Relaxed surfaces of KCo2N2 (I4/mcm)

Miller indices refer to the conventional cell with roughly a = 6.0 Å, c = 9.2 Å. A slab's termination, or an adsorbate's site, needn't be the most stable one. Unless it was free, the lattice is the bulk crystal's, which may come from another functional.

A (001) slab (12 Co, 6 K and 12 N atoms), relaxed in PBEsol with the first 12 atoms held:
30
Lattice="5.9352 0 0 0 5.9352 0 0 0 29.7772" pbc="T T F"
K 0 0 12.519
K 2.968 2.968 12.519
Co 3.761 0.794 14.889
N 2.006 0.962 14.889
N 4.974 2.006 14.889
Co 0.794 2.174 14.889
Co 5.142 3.761 14.889
N 0.962 3.929 14.889
N 3.929 4.974 14.889
Co 2.174 5.142 14.889
K 0 0 17.258
K 2.968 2.968 17.258
K 0 0 8.113
Co 2.194 0.814 10.126
N 3.954 0.933 10.14
N 0.933 1.982 10.14
Co 5.122 2.194 10.126
Co 0.814 3.741 10.126
N 5.002 3.954 10.14
N 1.982 5.002 10.14
Co 3.741 5.122 10.126
N 3.954 0.933 19.637
N 0.933 1.982 19.637
N 5.002 3.954 19.637
N 1.982 5.002 19.637
Co 2.194 0.814 19.651
Co 5.122 2.194 19.651
Co 0.814 3.741 19.651
Co 3.741 5.122 19.651
K 0 0 21.664

A (001) slab (12 Co, 6 K and 12 N atoms), relaxed in PBEsol with the first 10 atoms held:
30
Lattice="5.9352 0 0 0 5.9352 0 0 0 27.4076" pbc="T T F"
K 0 0 12.519
K 2.968 2.968 12.519
Co 2.174 0.794 14.889
N 3.929 0.962 14.889
N 0.962 2.006 14.889
Co 5.142 2.174 14.889
Co 0.794 3.761 14.889
N 4.974 3.929 14.889
N 2.006 4.974 14.889
Co 3.761 5.142 14.889
K 0 0 8.118
K 2.968 2.968 8.118
Co 3.756 0.789 10.132
N 2.002 0.966 10.136
N 4.969 2.002 10.136
Co 0.789 2.179 10.132
Co 5.146 3.756 10.132
N 0.966 3.933 10.136
N 3.933 4.969 10.136
Co 2.179 5.146 10.132
K 0 0 17.274
K 2.968 2.968 17.274
Co 3.769 0.801 19.635
N 2.018 0.95 19.576
N 4.985 2.018 19.576
Co 0.801 2.166 19.635
Co 5.134 3.769 19.635
N 0.95 3.918 19.576
N 3.918 4.985 19.576
Co 2.166 5.134 19.635
